Relaxed structures: amorphous Hf77La15Zr8 oxynitride with 40% N

A learned potential made each cell by melting and quenching, and DFT then relaxed it at 0 K.

A cell of the glass, with its volume free (Hf29La6N24O37Zr3), relaxed in r2SCAN+rVV10:
99
Lattice="11.0631 0 0 0 11.0631 0 0 0 11.0631" pbc="T T T"
N 1.646 3.928 0.002
Hf 9.673 0.444 0.06
O 7.868 1.348 0.23
O 1.412 9.568 0.353
N 8.257 9.98 0.517
Hf 1.157 2.005 0.74
N 10.003 7.809 0.655
O 5.57 0.008 1.095
O 5.874 3.08 1.247
Hf 8.763 6.133 1.179
O 1.856 6.968 1.226
O 4.137 8.543 1.213
O 10.949 0.389 1.549
O 3.968 5.382 1.516
O 8.493 3.512 1.778
Hf 1.507 5.006 1.82
N 10.59 5.357 2.104
O 6.667 5.814 2.06
N 2.718 0.537 2.332
Hf 9.006 9.097 2.272
Hf 1.319 10.148 2.366
Hf 4.429 10.25 2.425
La 7.323 1.37 2.593
N 1.005 3.003 2.596
Hf 5.356 4.332 2.752
Hf 3.502 7.188 2.79
Hf 10.065 3.505 3.027
N 8.597 7.322 3.037
O 10.713 9.313 3.346
N 5.467 8.676 3.496
O 2.655 8.979 3.458
N 1.981 5.998 3.656
Hf 6.7 7.004 3.706
O 9.541 1.6 3.759
N 5.436 0.358 3.926
N 3.868 3.269 3.873
N 8.226 10.309 3.871
Zr 2.139 1.9 3.995
O 6.644 3.266 4.041
La 10.862 6.933 4.101
N 4.713 6.02 4.249
O 0.992 0.131 4.425
Hf 10.02 11.001 4.707
Hf 6.482 9.85 4.83
N 9.711 4.283 4.856
Hf 5.107 1.987 5.039
Hf 2.942 4.853 4.981
O 7.139 5.734 5.194
N 1.615 3.33 5.64
N 3.372 1.265 5.84
Hf 7.89 4.098 5.847
La 3.206 9.983 5.769
O 6.643 8.031 5.91
O 10.248 8.815 6.288
O 6.64 2.289 6.372
Hf 11.028 4.401 6.442
N 0.762 6.29 6.42
Hf 5.4 6.312 6.402
O 10.039 0.567 6.663
O 5.628 10.327 6.663
O 3.567 5.472 6.848
O 4.115 7.967 6.828
Hf 2.305 2.225 7.345
O 6.434 4.69 7.329
O 1.769 8.955 7.275
N 9.215 5.197 7.413
Hf 10.214 7.139 7.58
Zr 2.407 7.054 7.697
Hf 0.049 10.031 7.692
Hf 6.305 8.845 7.883
O 1.653 0.368 7.963
N 0.356 3.171 8.116
Hf 6.116 2.788 8.234
O 8.271 7.587 8.189
O 3.926 2.974 8.276
Hf 9.889 1.813 8.401
O 5.805 6.876 8.419
N 8.097 2.61 8.787
Hf 7.671 5.694 8.88
O 7.624 9.965 8.906
N 10.705 8.538 9.058
O 0.613 6.142 9.186
O 10.119 11.037 9.255
O 5.583 1.402 9.638
O 2.758 7.706 9.602
O 5.202 9.422 9.599
La 2.981 10.237 9.808
O 6.23 4.286 9.879
Hf 11.031 4.288 9.877
Hf 8.77 8.52 10.117
N 9.05 4.914 10.419
Zr 6.554 10.889 10.433
N 10.451 2.291 10.592
O 2.643 1.308 10.653
La 4.062 3.141 10.725
N 7.461 7.054 10.676
Hf 0.794 7.708 10.734
La 5.07 7.047 10.779
Hf 7.8 3.331 10.882

A cell of the glass, with its volume free (Hf31La6N26O38Zr3), relaxed in r2SCAN+rVV10:
104
Lattice="11.2205 0 0 0 11.2205 0 0 0 11.2205" pbc="T T T"
O 3.311 1.223 0.227
O 8.14 4.599 0.259
Zr 5.637 8.744 0.395
O 10.091 10.959 0.429
La 7.346 0.645 0.64
Hf 9.931 3.185 0.718
Hf 0.432 5.845 0.83
La 9.393 8.57 0.785
Hf 3.734 5.563 1.128
O 7.19 7.295 1.133
N 0.39 2.012 1.252
Hf 6.625 3.747 1.274
N 2.029 7.02 1.383
N 1.664 10.037 1.543
O 5.506 10.608 1.601
O 4.674 7.458 1.716
Hf 3.484 11.051 1.697
O 8.447 2.375 1.798
N 2.799 3.752 1.834
Hf 0.141 0.077 2.076
O 10.794 4.46 2.133
O 10.27 6.878 2.073
O 6.018 2.157 2.521
N 5.251 4.853 2.486
O 9.9 9.986 2.706
O 7.796 4.825 2.909
Hf 6.497 6.473 2.899
Hf 4.256 3.097 3.147
Zr 2.602 8.19 3.055
O 3.303 1.199 3.185
O 3.768 9.872 3.444
La 1.077 3.149 3.477
Hf 9.59 5.692 3.569
N 7.113 9.737 4.03
O 0.34 0.818 4.064
Hf 5.48 10.913 4.126
La 7.664 2.707 4.342
N 2.522 6.638 4.324
O 5.276 7.117 4.317
O 1.252 8.96 4.351
Hf 9.029 10.045 4.434
N 8.166 7.066 4.466
O 9.853 3.704 4.628
N 3.648 3.926 4.872
O 8.896 0.71 5.009
N 10.868 6.136 5.176
N 5.695 1.408 5.294
Hf 3.96 5.892 5.485
Hf 6.426 8.32 5.512
La 2.374 10.953 5.492
O 6.573 4.265 5.813
Hf 1.257 7.446 5.755
Hf 10.566 1.428 5.924
O 0.796 2.847 5.913
N 5.042 9.897 5.862
O 9.979 9.24 6
Hf 9.37 7.269 6.307
Hf 4.784 3.025 6.353
Hf 10.766 4.469 6.448
O 3.198 1.782 6.713
O 5.266 7.05 6.722
O 1.908 9.139 6.857
O 2.694 6.551 6.995
N 0.42 0.368 7.192
N 7.605 7.787 7.22
Hf 5.432 0.246 7.288
O 9.685 2.709 7.337
Hf 6.651 5.602 7.276
N 9.275 5.402 7.619
N 11.106 7.518 7.614
N 4.647 4.749 7.688
Hf 0.127 9.563 7.821
Hf 1.704 2.477 7.9
O 5.758 2.114 8.044
N 1.002 4.535 7.962
La 4.003 8.472 8.125
O 6.831 10.531 8.261
N 3.797 10.865 8.298
Hf 2.731 5.281 8.773
Hf 8.978 3.724 9.01
N 7.107 4.601 9
Hf 7.697 8.931 8.966
O 9.595 10.046 8.952
Hf 10.472 6.35 9.139
N 3.162 3.221 9.331
Hf 5.264 3.482 9.464
N 1.133 1.543 9.685
O 2.797 7.192 9.719
N 1.042 9.956 9.707
Hf 2.662 0.042 9.83
N 5.986 7.833 9.787
Hf 10.632 0.392 9.866
O 8.759 7.244 9.904
O 9.298 2.001 10.22
N 10.473 4.61 10.402
Hf 6.995 6.084 10.508
O 0.05 7.41 10.785
O 2.041 4.969 10.905
O 6.243 2.396 10.951
N 5.269 4.997 11.043
Zr 1.887 8.49 11.045
O 3.715 9.653 11.006
O 7.47 9.677 11.046
Hf 2.062 2.858 11.188

A cell of the glass, with its volume free (Hf29La6N24O37Zr3), relaxed in r2SCAN+rVV10:
99
Lattice="10.9878 0 0 0 10.9878 0 0 0 10.9878" pbc="T T T"
O 9.896 2.683 0.024
N 1.772 9.154 0.003
Hf 3.559 8.08 0.186
Hf 4.32 4.946 0.257
Hf 6.161 0.86 0.464
O 2.608 6.2 0.639
N 5.318 6.871 0.698
Hf 2.939 1.597 0.785
O 10.812 5.91 0.783
N 8.535 7.915 0.774
O 2.703 3.51 0.953
O 9.627 10.678 0.974
N 7.852 4.855 1.179
N 6.625 9.935 1.204
Hf 9.456 1.556 1.573
N 7.487 2.002 1.579
O 4.541 0.774 1.878
Hf 9.113 6.22 1.853
N 5.07 4.278 2.004
Hf 1.648 9.643 2.025
N 0.331 8.105 2.211
N 3.47 8.861 2.186
Hf 8.442 9.437 2.284
O 1.73 0.733 2.36
Hf 1.47 6.373 2.386
Hf 6.953 3.756 2.732
O 1.015 4.467 2.807
Hf 5.161 10.003 2.829
Hf 5.203 6.423 2.876
O 10.264 1.989 3.32
La 3.217 3.692 3.484
O 9.108 4.82 3.608
N 3.261 6.305 3.624
N 8.698 7.622 3.569
O 9.993 10.353 3.647
O 7.109 10.243 3.781
N 5.48 8.144 3.869
Hf 0.727 0.691 4.15
N 6.291 5.251 4.244
Hf 10.6 8.354 4.197
N 7.006 2.527 4.429
O 0.396 6.451 4.381
Hf 10.909 4.354 4.493
N 1.572 9.618 4.458
O 1.503 2.523 4.629
Zr 3.384 8.104 4.766
O 4.505 10.421 4.779
La 8.572 1.077 4.967
Hf 8.032 6.068 4.95
O 4.189 2.456 5.18
Hf 6.37 9.177 5.502
Hf 5.891 3.515 5.719
O 10.298 2.912 5.772
O 9.781 5.41 6.138
O 0.738 0.617 6.247
O 1.456 4.674 6.287
O 7.499 7.525 6.297
N 10.461 8.521 6.301
O 8.07 10.178 6.305
Hf 4.317 0.732 6.419
O 4.766 7.967 6.387
O 7.495 4.566 6.556
N 2.125 7.554 6.597
Hf 1.247 9.564 6.623
Zr 1.324 2.655 6.721
Hf 0.202 6.636 6.971
N 5.729 10.403 7.171
N 5.791 2.061 7.311
O 4.682 4.701 7.299
O 8.728 1.727 7.393
Hf 9.198 3.712 7.378
O 3.098 10.245 7.495
Hf 8.705 8.695 7.595
O 3.047 1.983 7.659
Zr 3.028 5.959 7.772
Hf 7.197 0.615 8.065
O 0.084 3.045 8.305
Hf 4.914 8.887 8.277
La 6.709 5.864 8.354
O 9.798 7.238 8.462
O 0.65 9.909 8.624
Hf 4.565 2.982 8.722
O 1.162 6.021 8.703
N 6.8 8.206 8.899
O 8.772 10.214 8.878
N 8.606 4.547 9.106
O 3.977 7.097 9.107
La 10.298 0.885 9.316
O 3.164 4.362 9.427
Hf 2.404 10.465 9.516
N 7.269 1.506 9.873
O 5.831 4.21 9.968
N 4.384 9.681 10.117
N 1.625 1.139 10.331
O 4.49 1.79 10.416
La 0.858 4.258 10.363
La 10.69 8.083 10.485
Hf 7.845 3.496 10.603
Hf 6.698 8.269 10.96

A cell of the glass, with its volume free (Hf30La5N25O36Zr3), relaxed in r2SCAN+rVV10:
99
Lattice="10.9793 0 0 0 10.9793 0 0 0 10.9793" pbc="T T T"
N 1.419 4.078 0.012
Hf 8.379 6.839 0.102
Hf 0.447 7.67 0.125
N 6.532 0.461 0.316
Hf 10.345 4.162 0.338
O 8.04 9.018 0.371
O 3.872 2.743 0.629
Hf 5.409 4.12 0.595
Hf 3.224 9.106 0.681
N 3.128 0.194 0.797
N 10.27 6.065 1.042
Hf 8.017 1.935 1.153
Hf 1.983 2.097 1.262
Hf 2.619 5.41 1.265
N 2.134 7.432 1.39
O 5.112 9 1.585
O 10.709 8.952 1.609
Zr 4.879 1.097 1.675
O 8.993 0.402 2.048
N 6.326 2.747 1.957
O 9.363 3.361 1.974
O 8.202 7.289 2.097
Hf 8.889 9.378 2.14
O 4.389 5.198 2.35
O 0.574 1.589 2.714
O 1.944 4.007 2.679
N 3.269 1.67 3.153
O 6.942 5.062 3.181
La 6.114 7.355 3.216
O 5.588 0.419 3.44
La 9.236 5.452 3.379
La 1.148 8.395 3.461
Hf 9.991 0.912 3.835
O 7.649 9.251 3.756
Hf 6.796 3.184 3.982
Hf 1.714 2.551 4.136
Hf 3.926 4.972 4.339
N 2.682 6.666 4.423
N 10.213 9.917 4.4
N 8.093 1.466 4.621
O 2.416 9.903 4.618
Hf 3.855 0.367 4.674
O 10.737 6.857 4.824
Zr 6.864 10.73 4.941
O 7.91 6.902 5.004
N 8.27 4.124 5.219
N 5.194 6.37 5.184
N 5.011 9.513 5.279
N 10.892 2.071 5.372
N 5.352 3.665 5.365
O 2.17 4.172 5.402
Hf 8.994 8.497 5.468
O 2.497 1.469 5.791
Hf 1.306 6.095 5.835
Zr 3.939 7.871 5.792
O 5.351 0.895 6.103
Hf 6.889 5.442 6.102
Hf 8.894 2.568 6.266
La 0.978 10.444 6.461
N 7.663 9.614 6.573
O 1.841 7.907 6.735
Hf 1.111 2.874 7.048
Hf 5.21 2.921 7.336
O 9.896 8.155 7.276
Hf 5.189 10.149 7.401
N 0.711 4.98 7.514
O 8.425 5.648 7.582
O 4.976 8.087 7.581
N 7.301 2.53 7.663
O 3.139 10.065 7.732
O 10.106 2.926 7.914
N 5.897 4.9 7.977
N 0.966 1.082 8.091
O 3.025 3.214 8.115
O 3.431 6.301 8.119
Hf 10.27 6.312 8.323
O 5.059 1.086 8.52
Hf 8.393 9.141 8.524
Hf 2.628 8.165 8.714
O 6.545 10.114 8.927
N 8.974 0.014 8.98
Hf 7.686 4.167 9.021
Hf 2.311 4.946 9.185
Hf 5.229 6.506 9.157
Hf 7.06 1.152 9.324
Hf 10.323 1.431 9.349
La 2.869 0.898 9.41
N 1.162 6.71 9.435
O 6.989 7.695 9.572
O 9.361 5.2 9.818
O 9.676 7.83 9.794
O 6.157 3.04 10.027
N 4.284 8.52 10.033
O 1.656 9.227 10.198
N 8.751 2.603 10.324
N 3.963 5.41 10.575
O 6.87 5.446 10.781
Hf 6.133 9.403 10.832
O 0.648 1.447 10.879

A cell of the glass, with its volume free (Hf29La6N24O37Zr3), relaxed in r2SCAN+rVV10:
99
Lattice="10.927 0 0 0 10.927 0 0 0 10.927" pbc="T T T"
N 3.21 7.361 0.085
N 8.538 7.73 0.228
O 4.851 0.494 0.393
Hf 1.592 6.036 0.61
Hf 7.658 5.968 0.55
O 9.827 1.918 0.712
O 5.611 8.49 0.662
O 0.41 4.349 1.047
N 0.787 10.059 1.023
Hf 0.754 1.171 1.175
Hf 7.958 1.38 1.291
O 8.581 4.371 1.302
Hf 7.477 9.139 1.38
La 3.464 9.638 1.436
N 2.852 1.68 1.638
Hf 4.531 6.441 1.67
O 6.349 2.71 1.786
N 0.909 7.332 1.962
N 2.915 5.284 2.137
O 6.445 0.103 2.193
Hf 4.897 1.457 2.539
N 6.442 5.967 2.537
Hf 10.165 3.912 2.641
Zr 10.602 8.808 2.727
N 8.85 10.642 2.696
O 3.747 7.876 2.862
O 8.623 8.019 2.894
Zr 2.439 3.355 2.992
N 0.454 2.209 3.067
O 8.629 2.504 3.116
Hf 7.109 4.054 3.209
O 4.419 3.187 3.479
O 6.155 8.893 3.5
Hf 1.769 6.544 3.705
O 3.647 10.602 3.657
O 8.905 5.105 3.8
Hf 10.056 0.913 4.008
N 0.439 10.228 4.05
Hf 7.269 7.219 4.091
Hf 7.204 10.635 4.123
N 0.817 4.683 4.153
O 5.847 1.171 4.383
N 0.121 7.481 4.549
Hf 4.29 8.726 4.671
O 2.555 2.312 4.948
Hf 2.022 0.222 5.013
O 3.306 6.912 5.05
O 6.512 4.203 5.078
O 8.426 0.847 5.316
Hf 10.185 5.784 5.394
O 7.798 9.182 5.486
O 5.711 7.388 5.616
O 8.367 6.702 5.705
Hf 0.856 3.171 5.847
O 2.633 9.343 5.793
N 0.117 1.197 5.992
La 5.06 2.56 6.004
La 10.135 8.951 6.238
O 5.132 9.913 6.283
N 9.826 3.845 6.405
Hf 4.154 6.313 6.796
Zr 8.926 2.031 6.863
N 2.199 5.252 6.902
O 2.594 0.553 7.025
La 7.42 5.187 7.128
Hf 6.7 8.826 7.188
N 10.462 6.757 7.367
O 7.204 2.891 7.47
N 4.715 4.472 7.623
O 1.424 2.781 7.74
Hf 3.561 9.806 7.687
O 7.396 0.061 8.009
Hf 1.38 6.596 8.141
O 5.9 7.02 8.067
N 3.239 7.728 8.111
N 8.438 8.618 8.237
Hf 0.994 0.801 8.339
Hf 2.794 3.986 8.453
O 9.815 1.406 8.612
N 0.047 9.843 8.697
O 4.769 1.584 8.806
O 5.347 9.478 8.884
Hf 8.974 10.41 9.158
Hf 9.397 7.162 9.274
O 1.463 5.066 9.534
N 8.368 5.378 9.541
N 2.703 10.487 9.534
La 5.96 3.739 9.637
Hf 6.145 0.378 9.669
Hf 4.861 7.638 9.786
La 10.201 3.533 9.992
O 0.435 7.26 10.018
N 1.249 1.823 10.174
O 3.72 3.541 10.247
Hf 1.248 9.175 10.2
O 7.239 2.008 10.321
Hf 3.293 1.564 10.459
O 5.653 5.943 10.783
N 7.855 10.537 10.851

A cell of the glass, with its volume free (Hf29La6N24O37Zr3), relaxed in r2SCAN+rVV10:
99
Lattice="11.0508 0 0 0 11.0508 0 0 0 11.0508" pbc="T T T"
Hf 10.878 1.769 0.218
Hf 2.58 7.48 0.321
Hf 2.697 2.743 0.457
O 9.258 5.561 0.465
O 4.436 3.847 0.658
O 4.005 1.245 0.792
O 6.986 7.906 0.843
O 1.258 9.055 0.793
O 4.483 7.03 0.99
N 6.563 0.465 1.103
O 9.407 0.688 1.318
Hf 0.532 5.117 1.257
O 4.398 9.681 1.309
Hf 5.771 2.453 1.362
O 7.464 3.636 1.513
Hf 8.949 7.521 1.577
O 1.304 1.774 1.734
O 10.386 3.384 1.906
O 2.144 4.092 2.026
O 1.855 6.648 2.161
La 2.233 10.646 2.189
Hf 5.888 7.124 2.499
Hf 8.829 4.67 2.578
N 10.359 6.146 2.562
Hf 5.754 10.34 2.715
N 7.668 6.34 3.023
Hf 9.311 10.849 3.116
N 9.482 8.76 3.154
O 5.193 2.761 3.265
O 0.178 0.15 3.398
Hf 0.236 2.302 3.477
Zr 2.832 5.135 3.713
Hf 0.472 7.559 3.658
O 4.648 6.066 3.773
N 6.087 8.608 3.817
O 7.398 11.038 3.833
N 1.78 9.115 4.022
N 4.391 10.902 4.063
O 8.471 3.965 4.365
O 9.586 1.52 4.479
O 1.913 1.732 4.465
Hf 4.003 1.79 4.801
N 0.353 3.945 4.764
Hf 8.267 7.642 4.758
O 1.919 6.524 4.869
La 3.781 8.318 4.917
La 6.096 4.323 5.059
N 3.494 3.929 5.196
N 10.339 7.03 5.427
Hf 6.403 10.62 5.583
O 5.833 1.705 5.7
Zr 9.684 4.891 5.701
La 1.26 10.723 5.74
N 7.76 6.02 5.992
O 7.722 9.117 5.97
Hf 1.729 3.338 6.173
Hf 9.449 1.375 6.438
O 10.189 10.604 6.53
O 4.896 9.816 6.738
N 3.151 1.58 6.761
Hf 0.817 7.088 6.855
O 2.512 8.253 6.907
O 7.679 0.545 6.978
O 9.152 3.353 6.962
N 0.397 2.053 7.434
N 0.943 5.051 7.56
O 5.922 4.239 7.681
La 5.565 1.669 7.982
Hf 7.349 5.769 8.005
La 8.601 9.457 8.148
O 1.661 10.447 8.137
Hf 3.499 9.449 8.279
N 10.836 8.061 8.359
Hf 2.122 1.378 8.575
Hf 10.455 3.503 8.634
O 7.07 7.629 8.672
N 9.155 5.19 8.814
O 3.954 0.279 9.155
Hf 2.102 4.988 9.31
N 3.21 3.135 9.355
O 6.792 10.853 9.485
Hf 4.995 4.262 9.742
N 3.847 6.051 9.688
O 2.338 8.616 9.708
O 4.883 8.978 9.718
Hf 10.261 6.726 9.775
O 9.705 10.773 9.854
N 9.312 2.451 9.988
Hf 0.593 9.774 9.969
N 6.632 5.453 10.071
N 6.477 2.57 10.254
Hf 5.731 7.258 10.34
N 1.305 0.64 10.464
N 0.802 3.58 10.484
Zr 8.034 4.068 10.571
N 1.046 6.261 10.622
Hf 8.024 0.827 10.656
Hf 5.088 10.757 10.776
O 9.741 8.255 10.921
